Relaxed structures: amorphous Ti72Ta21Lu7 oxide

A learned potential made each cell by melting and quenching, and DFT then relaxed it at 0 K.

A cell of the glass, with its volume free (Lu3O68Ta7Ti23), relaxed in r2SCAN+rVV10:
101
Lattice="10.5632 0 0 0 10.5632 0 0 0 10.5632" pbc="T T T"
Ti 9.756 9.611 0.184
O 5.282 7.746 0.346
O 8.623 3.272 0.373
O 9.906 1.139 0.502
Ti 7.657 4.834 0.569
Ta 5.785 0.915 0.774
O 2.207 2.047 1.017
O 1.141 9.63 1.107
O 3.971 0.037 1.242
Ti 1.494 7.69 1.157
Ti 2.221 3.986 1.482
O 3.948 4.547 1.574
Ti 4.701 8.856 1.616
O 6.398 5.871 1.652
O 6.342 9.953 1.804
Ti 2.166 0.37 1.926
O 0.232 3.77 1.901
O 1.565 5.79 1.906
O 10.341 7.373 2.011
O 5.964 2.142 2.122
Ti 9.949 2.151 2.059
O 3.027 8.144 2.097
O 9.277 9.821 2.062
O 8.629 5.181 2.39
Ti 10.471 5.533 2.752
O 8.503 2.351 3.034
O 0.615 1.128 3.116
Ti 7.162 5.933 3.237
O 2.539 3.435 3.338
O 7.802 7.918 3.292
Ta 9.675 8.637 3.431
Ti 4.237 4.443 3.479
O 5.068 8.613 3.505
O 2.751 0.018 3.558
O 6.138 4.228 3.62
O 3.956 6.062 3.85
O 1.005 8.877 3.92
Ti 6.676 9.305 3.904
Ta 6.795 2.355 3.97
O 7.011 0.473 4.22
O 0.485 4.712 4.303
O 9.861 6.8 4.382
Lu 3.124 8.116 4.361
Ta 1.121 0.1 4.872
O 5.085 2.06 4.907
O 9.601 9.929 4.902
Ti 1.633 3.33 5.035
O 6.79 6.218 5.062
O 0.001 2.389 5.475
O 7.713 3.087 5.492
O 3.6 4 5.514
O 2.387 1.663 5.559
O 2.014 6.694 5.601
Ti 0.308 6.059 5.733
O 6.873 8.79 5.696
O 2.608 9.669 5.764
O 4.454 7.198 6.161
Ti 4.085 2.201 6.385
Ti 9.153 2.98 6.523
Ti 3.387 5.628 6.527
O 1.462 4.484 6.575
O 9.558 4.918 6.635
Ta 6.33 7.168 6.594
O 0.603 10.523 6.814
Lu 8.961 9.821 7.077
O 4.149 0.481 7.342
O 10.481 7.207 7.294
O 8.712 1.427 7.436
O 5.757 2.384 7.528
O 7.247 5.566 7.454
O 4.866 4.948 7.631
Ti 2.295 10.188 7.558
O 8.104 7.779 7.811
O 2.891 2.854 7.996
O 6.892 9.967 7.981
O 2.303 8.53 8.139
Ti 6.376 4.04 8.192
O 2.667 5.857 8.226
Ta 9.016 6.051 8.181
Ti 5.693 0.662 8.411
O 8.288 3.596 8.384
Ti 1.405 4.1 8.48
O 5.624 7.325 8.51
O 0.17 2.755 8.789
Ti 1.306 7.208 8.841
O 0.213 5.476 9.025
O 9.56 10.498 9.118
O 2.16 0.493 9.235
Ta 9.052 1.921 9.421
Ti 6.59 8.606 9.467
Ti 2.864 2.032 9.721
Lu 4.388 5.951 9.843
O 5.367 10 9.822
O 7.148 1.314 9.948
O 4.652 1.839 9.96
O 6.126 4.461 9.961
O 8.384 6.012 10.015
O 0.194 8.074 10.044
O 2.361 4.024 10.117
O 2.472 6.992 10.354
O 8.098 8.816 10.444

A cell of the glass, with its volume free (LuO67Ta7Ti24), relaxed in r2SCAN+rVV10:
99
Lattice="10.5806 0 0 0 10.5806 0 0 0 10.5806" pbc="T T T"
O 5.557 9.704 0.081
Lu 2.257 5.93 0.35
Ti 10.007 3.748 0.824
O 3.235 7.907 0.822
Ti 1.493 9.19 0.805
Ta 4.599 0.579 1.025
O 6.344 1.714 1.039
O 2.932 10.373 0.979
O 9.551 1.8 1.258
Ti 4.56 3.843 1.426
O 9.63 7.139 1.446
O 8.652 4.512 1.641
O 6.748 6.639 1.587
Ti 7.954 7.94 1.681
Ta 7.889 1.044 1.811
O 3.706 2.231 1.844
O 0.853 3.721 2.118
O 7.876 9.771 2.09
O 3.211 4.748 2.176
O 6.042 4.067 2.36
O 1.431 6.553 2.359
O 0.593 9.044 2.431
O 5.21 0.022 2.722
Ti 7.355 5.25 2.746
Ti 2.071 2.543 2.782
O 1.378 0.978 2.97
Ti 10.461 7.251 3.16
O 7.785 1.801 3.508
O 8.434 7.168 3.463
Ti 1.951 5.297 3.617
O 2.864 9.494 3.968
O 0.116 5.636 4.144
O 5.839 8.497 4.143
Ti 1.052 10.059 4.056
O 8.431 4.479 4.216
O 6.225 5.898 4.21
O 2.264 3.447 4.407
O 3.271 6.182 4.435
Ta 4.614 10.013 4.441
O 10.137 0.415 4.661
O 3.874 1.309 4.681
O 0.198 8.298 4.789
Ti 7.116 7.502 4.865
Ti 8.336 2.803 4.974
Ti 4.773 5.699 5.349
O 10.111 2.976 5.354
O 4.696 3.904 5.368
O 6.184 0.166 5.519
O 8.223 8.921 5.487
Ti 9.745 4.989 5.81
O 1.579 0.161 5.988
Ta 3.375 2.592 5.956
O 8.865 6.604 6.162
O 4.138 9.122 6.224
Ti 10.579 1.198 6.257
O 8.411 1.433 6.397
O 0.888 5.701 6.396
O 6.105 6.97 6.423
O 7.918 4.023 6.482
Ta 10.048 8.214 6.62
Ta 7.581 10.347 6.642
O 1.643 2.688 6.872
O 3.646 5.845 6.923
O 1.57 8.271 7.023
Ti 2.843 9.809 7.136
O 9.79 10.01 7.096
O 3.809 1.002 7.174
Ti 1.986 6.476 7.532
O 4.159 3.292 7.747
O 9.913 4.285 7.738
O 7.838 8.676 7.927
Ti 6.927 6.955 8.098
O 6.35 0.045 8.184
O 10.386 1.597 8.173
O 6.066 5.155 8.303
O 10.316 7.273 8.278
Ti 5.143 1.642 8.382
Ti 0.798 3.398 8.425
Ta 7.94 4.052 8.42
O 6.64 2.664 8.491
Ti 4.259 4.956 8.555
O 2.006 4.835 8.734
O 3.184 9.502 8.937
O 8.231 5.909 9.067
O 3.381 6.772 9.127
O 5.857 7.755 9.247
Ti 7.168 9.542 9.613
O 8.872 3.194 9.831
Ti 10.046 1.188 9.947
O 4.374 1.603 9.937
Ti 4.13 8.33 9.91
Ti 9.832 6.924 10.043
O 8.266 0.325 10.136
O 0.781 2.678 10.153
O 4.238 4.623 10.393
O 0.947 7.707 10.408
O 8.304 8.219 10.383
O 0.454 10.361 10.409
O 0.052 5.293 10.481

A cell of the glass, with its volume free (Lu3O68Ta7Ti23), relaxed in r2SCAN+rVV10:
101
Lattice="10.693 0 0 0 10.693 0 0 0 10.693" pbc="T T T"
Ti 8.78 3.577 0.018
O 7.384 10.212 0.122
O 7.771 2.097 0.156
O 1.536 10.298 0.181
O 2.583 6.5 0.326
Ta 7.49 6.577 0.27
Lu 0.245 6.74 0.314
O 10.606 3.067 0.459
O 7.138 4.697 0.574
O 2.434 1.809 0.732
O 3.792 8.89 0.682
Ti 3.31 10.67 0.778
O 10.1 0.398 0.963
O 3.577 4.063 1.044
Ti 5.561 3.965 1.331
O 5.115 0.564 1.554
O 9.017 6.663 1.577
O 6.906 7.832 1.55
O 1.057 5.173 1.84
O 0.932 8.137 1.834
Ti 0.58 9.799 1.923
Ti 2.889 5.566 1.974
O 8.922 3.637 2.238
Ti 0.097 3.67 2.409
O 9.277 9.279 2.424
O 6.231 2.876 2.539
O 5.056 5.324 2.486
O 2.44 10.479 2.566
O 1.042 2.231 2.735
Ti 8.202 7.805 2.884
O 7.469 0.781 3.001
O 3.45 7.095 2.979
Ti 5.554 0.983 3.327
Ti 7.994 2.631 3.529
O 3.922 1.883 3.658
Ti 2.257 1.381 3.84
Ti 8.947 10.56 3.844
O 0.284 10.216 3.858
O 2.828 4.919 3.997
O 6.529 7.082 3.989
Lu 3.255 8.968 3.994
O 9.378 1.695 4.142
O 5.204 10.035 4.12
O 0.079 4.342 4.245
Ta 4.871 6.178 4.181
O 9.135 6.807 4.255
O 7.713 9.231 4.277
O 6.422 2.021 4.973
O 8.099 4.015 4.984
O 2.398 0.025 5.204
O 1.558 2.481 5.25
Ti 9.503 5.418 5.201
Ti 6.236 8.699 5.221
O 4.543 7.754 5.298
Ta 1.736 4.524 5.478
O 1.843 8.261 5.496
O 5.24 4.992 5.569
Ta 0.729 9.832 5.725
O 9.455 10.256 5.801
O 0.503 6.011 5.942
Ti 7.093 3.03 6.255
O 3.24 3.479 6.531
O 7.332 7.794 6.591
O 2.815 5.832 6.651
O 5.658 9.586 6.84
O 0.66 0.656 7.016
O 8.321 1.886 6.961
O 8.975 5.538 7.096
Ta 2.063 2.014 7.195
O 0.727 3.737 7.263
Ti 1.621 7.216 7.259
O 0.263 8.661 7.261
O 3.614 0.981 7.357
Ta 4.463 4.767 7.443
Ti 9.356 0.538 7.482
O 6.002 3.673 7.618
Lu 9.215 7.704 8.049
Ti 6.121 7.965 7.959
O 4.991 6.545 8.069
Ti 10.141 4.721 8.235
Ti 4.921 10.689 8.229
O 8.517 9.858 8.332
O 0.432 6.373 8.629
O 2.695 7.803 8.581
O 6.324 0.908 8.754
O 9.187 3.366 8.951
O 3.596 4.238 9.037
O 1.856 2.172 9.085
O 10.141 0.813 9.238
O 7.392 7.441 9.238
O 5.059 8.993 9.161
O 4.112 0.664 9.913
O 9.206 5.557 10.07
Ta 3.947 7.53 10.102
O 9.762 8.453 10.178
Ti 9.087 10.142 10.244
Ti 3.485 2.8 10.257
Ti 6.306 0.993 10.643
Ti 0.696 1.378 10.589
O 5.3 2.769 10.572
O 5.407 6.501 10.658

A cell of the glass, with its volume free (Lu2O66Ta6Ti24), relaxed in r2SCAN+rVV10:
98
Lattice="10.504 0 0 0 10.504 0 0 0 10.504" pbc="T T T"
O 4.602 10.11 0.386
O 3.56 2.326 0.576
O 2.533 4.934 0.757
O 2.891 7.773 0.779
O 5.286 4.786 1.022
O 8.102 7.681 1.008
Ti 1.093 0.628 1.123
O 9.526 1.312 1.252
Ti 9.845 3.208 1.302
O 0.034 9.637 1.29
O 6.128 1.839 1.419
O 8.967 5.103 1.411
O 0.6 7.032 1.437
O 1.15 2.482 1.573
O 5.358 8.192 1.619
O 7.512 9.878 1.669
Ti 2.73 3.474 1.795
Ti 9.429 6.824 1.966
O 2.487 0.056 2.093
Ti 2.189 6.346 2.28
Ti 4.094 9.758 2.357
Ta 9.141 0.01 2.644
Ti 6.905 8.157 2.556
O 3.928 6.235 2.806
O 6.825 3.698 2.976
O 1.595 4.631 3.015
O 9.52 3.349 3.107
O 4.098 3.433 3.109
Ta 5.38 5.093 3.069
O 6.948 6.281 3.052
O 5.015 0.45 3.223
O 9.288 8.553 3.217
Ti 6.326 1.804 3.268
O 0.141 0.675 3.596
Ti 8.36 4.629 3.614
O 7.892 0.989 3.706
O 9.581 6.131 3.757
O 3.757 8.652 3.772
O 1.528 6.894 3.925
O 6.752 8.854 4.212
Ti 10.419 7.922 4.705
Ti 1.047 5.087 4.766
O 1.36 9.275 4.776
O 2.511 1.827 4.868
O 5.756 2.376 4.98
O 5.158 4.912 4.961
Ti 1.132 0.674 5.136
Ti 3.871 3.079 5.11
O 7.798 4.443 5.31
O 2.585 4.594 5.517
Ta 3.202 8.958 5.534
O 0.053 3.685 5.621
O 9.563 8.918 5.898
O 0.237 6.447 5.972
Ti 6.469 9.255 5.972
O 4.804 9.925 6.021
Ti 6.441 3.712 6.305
O 10.32 1.034 6.364
O 3.221 7.39 6.38
O 6.055 7.698 6.715
O 2.29 10.406 6.692
O 4.475 3.297 6.769
Lu 3.832 5.474 7.132
O 7.694 10.163 7.096
O 7.8 2.812 7.325
Ta 10.068 2.933 7.269
O 6.035 5.147 7.516
Ti 9.421 10.031 7.502
O 8.476 7.041 7.675
Ti 10.361 6.786 7.77
O 0.438 8.487 7.998
O 9.57 4.631 8.096
O 1.213 3.01 8.16
Ti 6.798 6.82 8.159
O 1.633 5.86 8.34
Ti 2.752 0.092 8.456
O 9.436 1.363 8.525
O 4.164 1.055 8.661
O 3.315 8.892 8.892
O 3.662 4.289 9.042
Ti 7.789 2.061 9.094
O 4.746 6.547 9.228
O 5.987 2.92 9.398
Ti 1.848 4.412 9.364
O 9.158 9.442 9.381
O 6.394 8.355 9.456
O 6.942 0.541 9.748
O 7.216 5.565 9.674
O 9.993 6.683 9.723
Ti 5.421 4.713 9.795
O 1.515 0.174 9.876
Ti 9.035 5.123 9.852
Ta 4.436 8.144 10.233
Lu 0.869 8.404 10.191
O 8.485 3.192 10.325
Ti 7.682 9.333 10.334
Ta 5.098 1.462 10.414
O 0.247 4.193 10.431

A cell of the glass, with its volume free (Lu3O68Ta7Ti23), relaxed in r2SCAN+rVV10:
101
Lattice="10.8477 0 0 0 10.8477 0 0 0 10.8477" pbc="T T T"
O 5.634 0.447 0.051
O 2.15 7.602 0.083
Ti 6.174 9.352 0.092
Ti 10.327 0.273 0.319
O 8.577 4.87 0.394
O 7.706 8.367 0.38
O 10.062 9.133 0.42
Ti 10.142 4.014 0.565
Lu 7.374 1.799 0.682
O 9.687 2.147 0.667
Ta 4.251 3.844 0.672
O 3.099 10.437 0.793
O 0.41 5.504 1.241
O 5.885 3.219 1.274
Ti 3.09 8.367 1.372
O 5.033 8.819 1.532
Ti 8.649 9.26 1.802
O 7.034 10.296 1.782
O 0.892 1.195 1.881
O 3.532 1.857 2.068
O 9.67 10.809 2.214
O 1.737 9.241 2.3
Ta 2.488 0.295 2.547
O 10.419 3.656 2.485
O 3.688 4.357 2.455
O 3.407 7.034 2.514
O 8.247 2.153 2.849
Ta 10.272 1.817 3.035
O 6.218 6.036 3.016
O 8.332 8.031 3.023
Ti 5.668 9.655 3.135
Ti 0.049 5.472 3.199
O 0.203 7.265 3.166
Ti 4.456 5.891 3.546
Ti 4.238 2.81 3.621
O 4.03 10.347 3.633
O 5.721 1.746 3.792
O 9.127 5.516 3.922
Ti 0.828 8.748 3.971
Ta 7.632 6.585 4.17
O 1.512 10.706 4.191
O 1.336 4.94 4.341
O 5.868 8.289 4.284
Ta 7.453 1.461 4.427
O 6.975 10.448 4.373
O 0.396 2.447 4.534
O 5.003 4.212 4.525
O 9.41 0.82 4.66
O 2.988 2.279 4.792
O 10.229 9.115 5.065
O 4.154 6.435 5.216
O 2.018 8.198 5.159
Ta 1.612 3.455 5.714
O 7.993 7.761 5.682
O 6.78 5.646 5.773
Lu 2.952 10.054 5.805
O 7.714 2.573 5.868
Ti 6.66 9.157 5.859
Ti 9.897 10.527 6.047
O 3.157 4.379 6.352
Ti 5.04 4.817 6.36
O 5.117 10.11 6.44
Lu 2.473 6.537 6.606
O 8.11 10.212 6.608
O 0.713 4.921 6.813
O 0.977 10.5 6.845
O 5.509 3.238 7.091
O 1.335 2.363 7.279
O 9.305 6.267 7.291
Ti 7.557 6.64 7.335
O 6.207 8.043 7.338
O 3.303 8.483 7.404
O 9.757 0.814 7.762
Ta 7.318 3.025 7.755
O 9.192 3.636 7.899
O 4.506 5.959 7.882
Ti 0.656 0.906 8.11
O 6.934 4.978 8.148
Ti 10.333 5.006 8.128
Ti 4.774 9.168 8.13
O 7.055 1.229 8.217
O 9.271 9.042 8.585
Ti 8.09 10.636 8.563
O 2.154 6.326 8.76
O 3.859 10.737 8.806
O 6.579 9.704 9.147
O 7.755 6.781 9.365
Ti 3.899 6.402 9.497
O 10.512 6.664 9.583
O 7.223 3.196 9.784
O 0.264 4.266 9.849
O 0.782 0.51 9.933
Ti 9.226 7.939 9.915
O 4.728 8.111 9.872
Ti 7.134 5.092 10.048
O 8.632 0.268 10.328
O 3.686 2.524 10.282
Ti 3.93 0.713 10.376
O 5.334 5.285 10.545
Ti 1.245 6.041 10.454
O 2.953 5.143 10.737

A cell of the glass, with its volume free (LuO67Ta7Ti24), relaxed in r2SCAN+rVV10:
99
Lattice="10.5449 0 0 0 10.5449 0 0 0 10.5449" pbc="T T T"
O 10.202 9.679 0.203
Ti 5.896 3.26 0.538
Ti 9.889 7.892 0.527
Ti 8.974 4.57 0.673
O 2.527 6.401 0.701
O 5.262 7.527 0.653
O 2.211 0.594 0.918
O 1.76 3.882 0.927
O 4.905 4.765 0.885
O 6.822 1.456 1.003
O 10.229 5.98 1.194
O 8.225 8.249 1.37
Ti 4.228 6.293 1.54
O 7.604 5.818 1.598
O 0.825 8.043 1.639
Ti 5.331 0.516 1.848
Ti 2.106 9.512 1.775
O 4.543 2.286 1.894
O 9.137 3.305 1.958
Lu 2.353 2.361 2.31
Ta 1.353 6.21 2.347
O 3.242 8.086 2.369
O 8.637 0.219 2.568
Ti 7.794 1.981 2.647
O 6.624 3.55 2.591
O 6.078 9.4 2.571
O 3.76 10.396 2.626
O 3.115 5.569 3.06
O 5.302 6.784 3.153
Ti 8 8.979 3.156
O 0.646 4.677 3.272
Ta 7.005 5.52 3.329
O 1.198 10.078 3.286
O 0.536 2.049 3.441
O 6.218 1.226 3.548
Ti 4.49 8.835 3.474
Ti 10.094 0.531 3.797
Ti 5.112 2.86 3.931
O 9.646 8.921 3.921
Ti 9.951 3.615 3.998
O 1.197 7.211 3.965
O 7.53 7.291 4.103
O 8.758 2.043 4.247
O 3.37 2.925 4.157
O 8.492 4.784 4.218
O 5.482 4.657 4.4
Ti 4.104 6.014 4.71
Ti 0.755 8.706 4.867
O 7.308 9.663 4.921
O 3.769 7.866 4.96
O 4.515 10.259 4.996
O 10.406 0.123 5.546
Ti 6.083 0.284 5.667
O 5.704 2.243 5.712
O 0.139 3.691 5.797
Ti 6.829 7.889 5.873
O 3.062 5.217 5.98
O 2.074 9.663 6.017
O 5.551 6.538 6.082
Ti 1.971 3.736 6.318
O 2.291 1.954 6.413
O 0.283 7.799 6.365
Ti 3.81 9.146 6.65
O 5.735 9.114 6.742
Ti 1.147 0.637 6.813
O 8.035 7.561 7.064
O 7.926 3.43 7.412
O 6.519 0.843 7.545
Ti 6.195 2.833 7.465
O 5.1 4.232 7.512
O 9.721 5.613 7.465
O 10.298 1.759 7.728
Ta 9.754 3.787 7.686
O 3.492 7.747 7.819
Ti 4.718 5.979 7.859
Ta 9.77 7.558 7.871
O 3.882 10.479 7.937
O 1.382 3.97 7.994
O 9.595 9.449 8.175
O 1.377 0.019 8.592
O 6.121 6.554 8.891
O 3.396 5.689 9.059
O 5.734 2.406 9.344
O 0.684 7.358 9.271
Ta 10.014 0.421 9.358
Ti 6.536 0.619 9.393
O 8.269 1.079 9.537
O 2.861 2.18 9.507
Ti 2.5 7.279 9.478
Ta 3.092 0.305 9.641
O 9.954 4.035 9.617
O 6.815 9.271 9.579
O 8.75 7.078 9.707
Ti 1.352 3.221 9.899
Ta 6.89 7.594 10.274
O 2.751 8.962 10.322
O 0.326 1.804 10.389
O 4.867 0.206 10.535
O 7.404 4.02 10.469
